Relaxed structures: amorphous Zr74W26 oxide

A learned potential made each cell by melting and quenching, and DFT then relaxed it at 0 K.

A cell of the glass, with its volume free (O70W8Zr23), relaxed in r2SCAN+rVV10:
101
Lattice="10.9444 0 0 0 10.9444 0 0 0 10.9444" pbc="T T T"
Zr 8.722 2.488 0.4
O 2.078 7.714 0.445
O 7.652 0.744 0.457
O 0.104 9.681 0.497
O 1.317 5.057 0.589
W 2.758 6.1 0.679
O 1.486 1.638 0.864
O 4.623 7.008 0.94
O 8.428 9.048 0.921
Zr 3.856 9.214 0.924
O 5.698 10.096 0.92
O 3.781 3.411 1.093
Zr 10.366 5.198 1.546
O 2.588 10.571 1.623
O 10.013 1.452 1.757
O 6.701 2.704 1.808
O 8.852 3.836 2.065
Zr 6.504 0.619 2.216
Zr 0.564 10.885 2.228
Zr 2.996 1.811 2.357
O 9.21 6.906 2.421
O 3.134 5.718 2.498
W 8.065 8.374 2.517
O 6.513 7.568 2.664
O 4.686 0.973 2.84
O 0.657 6.269 2.843
O 3.685 8.433 2.84
O 0.373 3.864 2.88
O 6.231 5.134 3.117
O 0.889 9.106 3.349
O 7.237 9.96 3.279
Zr 4.759 6.725 3.412
W 6.993 3.572 3.466
Zr 9.884 2.547 3.563
O 1.723 0.874 3.697
O 7.935 1.463 3.715
O 2.916 3.259 3.804
O 9.289 9.037 3.821
Zr 1.837 5.021 4.049
O 10.336 0.485 4.118
Zr 10.682 7.528 4.13
O 8.442 3.847 4.523
Zr 2.613 8.894 4.528
O 5.754 2.977 4.628
O 3.93 5.386 4.811
Zr 8.561 10.667 4.948
O 8.84 6.645 5.02
O 1.752 7.094 4.96
O 4.324 7.948 5.122
O 0.089 2.824 5.309
O 6.515 0.065 5.599
O 0.053 5.461 5.638
Zr 0.987 0.858 5.727
Zr 3.919 3.222 5.675
O 6.34 6.695 5.839
O 10.737 8.388 5.983
O 2.703 1.716 6.073
O 2.052 10.064 6.118
O 2.173 4.291 6.3
O 7.97 8.873 6.356
W 7.999 7.085 6.487
O 9.701 0.451 6.562
Zr 4.377 6.513 6.655
W 0.384 4.021 6.853
O 7.449 2.081 6.969
O 4.874 4.515 7.013
Zr 0.679 7.108 7.086
W 5.976 0.536 7.212
O 5.008 2.077 7.348
O 9.508 3.827 7.431
O 2.673 7.572 7.409
O 4.636 10.32 7.503
O 0.499 2.263 7.724
O 7.529 5.446 7.683
Zr 6.568 3.706 7.83
O 9.461 6.9 7.841
Zr 9.236 1.829 7.988
O 0.524 5.232 8.249
Zr 2.812 9.525 8.235
O 5.22 6.873 8.353
O 7.14 0.134 8.569
O 0.773 8.467 8.827
O 1.703 0.073 8.98
Zr 9.104 5.248 9.216
O 2.567 3.052 9.385
O 8.007 3.113 9.358
O 9.109 9.355 9.423
O 5.596 4.058 9.65
Zr 1.083 1.665 9.849
O 9.986 1.433 9.863
O 3.721 9.153 9.871
O 6.494 8.223 10.088
O 3.631 5.435 10.172
Zr 5.744 6.4 10.168
W 10.502 8.566 10.168
O 4.677 1.498 10.286
W 4.125 3.146 10.297
Zr 7.189 9.958 10.332
O 7.644 5.735 10.418
O 10.019 4.099 10.715
O 10.168 6.861 10.684

A cell of the glass, with its volume free (O68W8Zr22), relaxed in r2SCAN+rVV10:
98
Lattice="11.0219 0 0 0 11.0219 0 0 0 11.0219" pbc="T T T"
O 10.308 6.984 0.102
O 8.99 1.058 0.308
O 6.38 10.87 0.287
O 10.796 9.917 0.45
Zr 9.114 3.419 0.621
O 4.174 8.901 0.737
O 7.156 3.057 0.895
O 3.707 1.187 1.04
O 1.617 6.632 1.035
O 6.63 7.144 1.048
O 8.344 5.232 1.061
O 4.57 5.619 1.102
W 3.217 10.445 1.081
W 10.397 0.41 1.246
O 0.64 1.633 1.2
Zr 8.63 7.293 1.223
O 10.967 4.454 1.305
Zr 5.788 1.59 1.495
Zr 6.082 9.029 1.52
Zr 6.341 4.934 1.718
O 8.129 9.204 2.018
Zr 3.165 6.138 2.312
O 2.049 10.142 2.369
O 4.919 10.652 2.413
O 9.482 2.663 2.471
O 5.199 3.293 2.587
O 2.356 4.353 2.645
O 9.967 0.04 3.026
O 6.966 1.173 3.098
Zr 0.464 3.432 3.112
O 9.34 7.229 3.134
O 3.029 7.923 3.36
O 6.89 5.733 3.483
O 5.906 8.462 3.466
O 2.064 2.089 3.642
Zr 9.277 9.175 3.706
Zr 3.703 3.318 3.914
O 10.946 5.14 3.889
O 0.343 8.728 3.924
O 4.228 5.597 4.036
Zr 8.639 1.509 4.236
Zr 5.632 10.519 4.338
W 2.059 9.1 4.36
O 7.769 10.316 4.562
O 4.532 1.347 4.681
O 10.596 2.226 4.664
Zr 5.757 6.762 4.688
O 1.991 10.832 4.836
Zr 10.061 6.39 5.058
O 7.796 2.992 5.287
O 1.702 3.858 5.3
O 4.138 9.461 5.277
Zr 1.26 1.545 5.47
O 9.157 8.352 5.605
O 4.227 3.564 5.901
O 1.903 8.342 5.963
O 9.016 0.526 6.24
O 9.027 5.111 6.155
O 6.372 8.288 6.168
O 6.061 0.024 6.344
O 6.295 5.421 6.286
O 0.284 6.349 6.635
Zr 7.92 9.668 6.623
Zr 4.673 1.591 6.657
W 7.336 4.048 6.755
W 2.592 4.164 6.85
O 3.054 5.888 6.787
O 0.473 0.306 6.984
O 2.57 2.038 6.975
Zr 4.854 9.307 7.268
O 6.207 2.764 7.391
O 10.129 2.784 7.462
Zr 1.886 7.383 7.741
O 3.743 10.985 7.788
W 9.869 1.096 7.892
O 1.203 4.153 7.981
Zr 10.187 5.079 8.007
O 3.663 8.098 8.228
O 8.147 4.347 8.334
O 9.256 9.922 8.295
O 6.587 9.723 8.431
O 3.859 3.894 8.479
O 9.431 6.915 8.48
Zr 1.799 0.004 8.614
O 0.952 9.062 8.593
O 8.293 1.239 8.826
O 11.015 0.846 9.338
O 0.914 6.356 9.292
Zr 10.175 8.38 9.448
O 2.577 1.743 9.616
Zr 7.715 10.542 9.849
O 10.263 4.427 10.029
W 3.364 3.236 10.066
O 8.459 8.789 10.565
O 2.31 10.396 10.558
O 4.917 2.971 10.846
O 2.137 4.389 10.764
W 0.586 5.59 11.004

A cell of the glass, with its volume free (O70W8Zr23), relaxed in r2SCAN+rVV10:
101
Lattice="11.0678 0 0 0 11.0678 0 0 0 11.0678" pbc="T T T"
O 1.853 0.042 0.009
O 4.79 4.032 0.036
O 2.546 7.273 0.01
O 10.919 9.029 0.28
O 8.04 9.887 0.412
O 0.853 2.495 0.51
O 9.403 3.732 0.542
Zr 6.029 9.153 0.526
Zr 9.037 5.859 0.765
O 5.857 0.232 0.945
Zr 8.074 0.706 1.015
O 3.654 1.696 0.952
Zr 2.604 3.433 0.976
O 7.052 5.47 1.07
O 4.56 6.244 1.435
Zr 3.359 10.783 1.447
O 1.891 9.141 1.545
O 6.334 2.922 1.818
O 4.459 9.052 1.911
O 9.653 1.385 2.036
W 5.68 4.624 2.024
O 9.596 7.615 1.991
W 11.039 8.634 2.122
Zr 10.622 3.204 2.165
Zr 3.133 7.527 2.293
O 6.929 8.717 2.401
O 1.426 4.045 2.462
O 3.948 4.013 2.517
O 9.764 5.114 2.607
O 0.95 7.376 3.033
O 7.856 0.074 3.136
O 10.556 9.956 3.196
O 2.592 11.032 3.232
O 0.668 1.652 3.386
O 6.122 5.223 3.621
O 3.071 6.099 3.792
W 6.86 9.716 3.896
Zr 9.887 0.801 4.07
O 3.007 8.481 4.132
O 3.381 2.275 4.186
O 9.671 2.97 4.173
Zr 2.514 4.229 4.235
O 5.329 10.521 4.349
W 2.071 1.089 4.581
O 0.696 5.112 4.582
Zr 9.769 5.322 4.601
O 8.327 6.808 4.715
O 5.913 8.163 4.782
Zr 1.6 7.055 5.147
O 8.129 9.542 5.196
O 7.863 4.358 5.439
Zr 6.42 6.273 5.437
O 0.386 0.472 5.507
Zr 4.138 9.05 5.64
O 8.637 1.206 5.698
O 1.654 2.785 5.709
O 10.639 6.947 5.731
O 2.821 11.003 5.852
W 8.71 2.951 6.188
O 5.213 4.63 6.164
O 2.535 5.508 6.2
Zr 9.08 8.131 6.34
O 2.133 8.54 6.473
O 10.284 3.707 6.601
O 4.603 7.093 6.553
O 10.517 9.429 6.663
O 7.511 6.703 7.104
Zr 1.137 10.289 7.122
O 5.048 10.155 7.216
W 4.054 5.348 7.363
Zr 1.185 3.204 7.566
O 7.955 2.845 7.809
O 3.183 3.838 7.979
O 1.399 1.298 8.192
O 0.694 5.104 8.428
O 8.555 8.567 8.365
O 2.811 9.948 8.611
O 5.457 5.534 8.73
O 3.083 6.419 8.779
W 4.631 10.508 8.917
O 10.646 2.792 9.094
Zr 7.374 6.862 9.111
O 0.213 10.23 9.139
O 0.776 7.761 9.167
O 4.68 1.205 9.279
O 6.227 9.945 9.555
Zr 8.824 3.243 9.727
O 8.359 5.18 9.659
W 1.234 6.117 9.776
Zr 0.412 1.106 10.039
Zr 9.407 9.44 9.977
Zr 1.832 9.182 10.332
Zr 4.309 6.019 10.422
O 5.819 7.481 10.387
O 9.547 0.551 10.471
O 7.386 2.028 10.577
O 2.427 4.813 10.616
O 8.639 7.535 10.627
O 4.037 9.705 10.654
O 11.023 5.922 11.033
Zr 5.426 2.086 11.058
